Relaxed surfaces of Ac (Fm-3m)

Miller indices refer to the conventional cell with roughly a = 5.7 Å. A slab's termination, or an adsorbate's site, needn't be the most stable one. Unless it was free, the lattice is the bulk crystal's, which may come from another functional.

A (111) slab (Ac5), relaxed in r2SCAN:
5
Lattice="4.0289 0 0 -2.0145 3.4891 0 0 0 28.9584" pbc="T T F"
Ac 0 0 7.981
Ac 0 2.326 11.141
Ac 2.014 1.163 14.479
Ac 0 0 17.818
Ac 0 2.326 20.978

A (100) slab (Ac5), relaxed in r2SCAN:
5
Lattice="4.0289 0 0 0 4.0289 0 0 0 27.1955" pbc="T T F"
Ac 0 0 8.072
Ac 2.014 2.014 10.762
Ac 0 0 13.598
Ac 2.014 2.014 16.433
Ac 0 0 19.124

A (110) slab (Ac16), relaxed in r2SCAN:
16
Lattice="4.0289 0 0 0 11.3955 0 0 0 31.9157" pbc="T T F"
Ac 0 0 8.224
Ac 2.014 2.959 9.879
Ac 2.014 8.436 9.879
Ac 0 0 11.808
Ac 0 5.698 12.125
Ac 2.014 2.828 13.93
Ac 2.014 8.568 13.93
Ac 0 0 15.953
Ac 0 5.698 15.962
Ac 2.014 2.87 17.985
Ac 2.014 8.526 17.985
Ac 0 0 19.791
Ac 0 5.698 20.107
Ac 2.014 2.738 22.037
Ac 2.014 8.657 22.037
Ac 0 5.698 23.692

A (331) slab (Ac12), relaxed in r2SCAN:
12
Lattice="4.0289 0 0 2.0145 8.7808 0 0 0 30.1787" pbc="T T F"
Ac 2.01 8.67 8.148
Ac 2.01 3.226 9.132
Ac 4.024 6.481 10.663
Ac 4.026 0.973 11.738
Ac 2.018 4.127 13.13
Ac 4.027 7.408 14.436
Ac 4.031 1.835 15.743
Ac 2.011 5.116 17.049
Ac 4.032 8.27 18.441
Ac 4.033 2.762 19.515
Ac 2.019 6.017 21.047
Ac 2.019 0.573 22.031
